Relaxed structures: R-3c Cr2O3(0001) on Fd-3m C(111)

1 cell of Cr2O3(0001) on 4 of C(111), with [11-20] along [10-1]; the film is strained by +1.8% and +1.8% in the plane and −1.2% along its normal. The learned potential PET-MAD placed the film on the substrate, for up to three pairs of terminations. DFT then relaxed up to 6 Å on each side of the interface, with the rest of the substrate held and the rest of the film rigid, and the same atoms of each slab alone.

The interface (56 C, 16 Cr, 4 H and 24 O atoms), relaxed in r2SCAN+rVV10:
100
Lattice="5.0329 0 0 -2.5165 4.3586 0 0 0 46.08" pbc="T T F"
H 1.26 0.726 6.958
H 3.776 0.726 6.958
H 0.002 2.905 6.958
H 2.518 2.905 6.958
C 1.259 0.726 8.058
C 3.775 0.726 8.058
C 0 2.905 8.058
C 2.517 2.905 8.058
C 0.001 1.452 8.542
C 2.517 1.452 8.542
C -1.258 3.631 8.542
C 1.259 3.631 8.542
C 0 1.452 10.084
C 2.517 1.452 10.084
C -1.258 3.632 10.084
C 1.258 3.632 10.084
C 0 0 10.597
C 2.517 0 10.597
C -1.258 2.179 10.597
C 1.259 2.179 10.597
C 0 0 12.134
C 2.517 0 12.134
C -1.258 2.179 12.134
C 1.258 2.179 12.134
C 1.258 0.726 12.648
C 3.775 0.726 12.648
C 0 2.906 12.648
C 2.517 2.906 12.648
C 1.258 0.726 14.189
C 3.775 0.726 14.189
C 0 2.906 14.189
C 2.517 2.906 14.189
C 0 1.453 14.703
C 2.517 1.453 14.703
C -1.258 3.632 14.703
C 1.258 3.632 14.703
C 0 1.453 16.244
C 2.517 1.453 16.244
C -1.258 3.632 16.244
C 1.258 3.632 16.244
C 0 0 16.757
C 2.517 0 16.757
C -1.258 2.179 16.757
C 1.258 2.179 16.757
C 1.254 2.178 18.299
C 3.772 2.176 18.31
C -0.002 4.358 18.301
C 2.512 4.356 18.3
C 1.255 0.724 18.791
C 3.773 0.718 18.803
C 0.002 2.909 18.805
C 2.508 2.906 18.804
C 1.259 0.727 20.413
C 3.779 0.725 20.412
C -0.001 2.909 20.414
C 2.516 2.905 20.412
C 0.002 1.459 20.77
C 2.522 1.451 20.769
C -1.262 3.631 20.767
C 1.26 3.632 20.905
Cr 1.262 3.632 22.954
O 4.579 0.768 23.498
O 2.156 2.192 23.501
O -0.431 3.576 23.501
Cr 1.262 0.725 24.431
Cr -1.254 2.178 24.666
O 2.818 0.75 25.686
O 0.465 2.061 25.685
O -2.009 3.724 25.686
Cr 1.263 3.632 26.596
Cr 1.263 0.726 26.991
O 4.553 0.61 27.899
O 2.034 2.293 27.898
O -0.28 3.634 27.899
Cr -1.253 2.179 28.824
Cr 1.264 3.632 29.216
O 3.007 0.843 30.142
O 0.291 2.177 30.142
O -2.023 3.518 30.141
Cr 1.264 0.726 31.07
Cr -1.253 2.179 31.459
O -0.28 0.728 32.388
O 2.037 2.063 32.388
O -0.482 3.746 32.387
Cr 1.264 3.632 33.313
Cr 1.264 0.726 33.705
O 3.01 0.612 34.63
O 0.491 2.296 34.631
O 2.807 3.63 34.631
Cr -1.253 2.179 35.446
Cr 1.263 3.632 36.043
O -0.473 0.834 36.876
O 2.226 2.175 36.876
O -0.477 3.525 36.877
Cr 1.263 0.725 37.864
Cr -1.254 2.178 38.224
O 2.837 0.778 39.094
O 0.429 2.063 39.092
O -1.995 3.693 39.094
Cr 1.264 3.632 39.214

The strained slab of R-3c Cr2O3(0001) alone (16 Cr and 24 O atoms), relaxed in r2SCAN+rVV10:
40
Lattice="5.0329 0 0 -2.5165 4.3586 0 0 0 30.24" pbc="T T F"
Cr 1.266 3.634 6.931
O -0.427 0.823 7.316
O 2.194 2.147 7.316
O -0.486 3.573 7.316
Cr 1.266 0.728 8.278
Cr -1.251 2.181 8.516
O 2.824 0.741 9.531
O 0.475 2.072 9.531
O -2.019 3.731 9.532
Cr 1.266 3.634 10.453
Cr 1.265 0.729 10.838
O 4.555 0.612 11.755
O 2.036 2.296 11.754
O -0.278 3.637 11.755
Cr -1.251 2.182 12.68
Cr 1.265 3.634 13.072
O 3.009 0.845 13.998
O 0.293 2.179 13.998
O -2.022 3.52 13.997
Cr 1.266 0.729 14.925
Cr -1.251 2.182 15.315
O -0.278 0.731 16.244
O 2.039 2.065 16.244
O -0.48 3.749 16.243
Cr 1.265 3.635 17.169
Cr 1.265 0.729 17.561
O 3.011 0.614 18.486
O 0.492 2.298 18.487
O 2.809 3.632 18.487
Cr -1.251 2.182 19.302
Cr 1.265 3.635 19.899
O -0.471 0.836 20.732
O 2.227 2.178 20.731
O -0.475 3.528 20.733
Cr 1.265 0.727 21.72
Cr -1.253 2.18 22.08
O 2.839 0.781 22.95
O 0.431 2.066 22.948
O -1.994 3.696 22.95
Cr 1.265 3.634 23.07
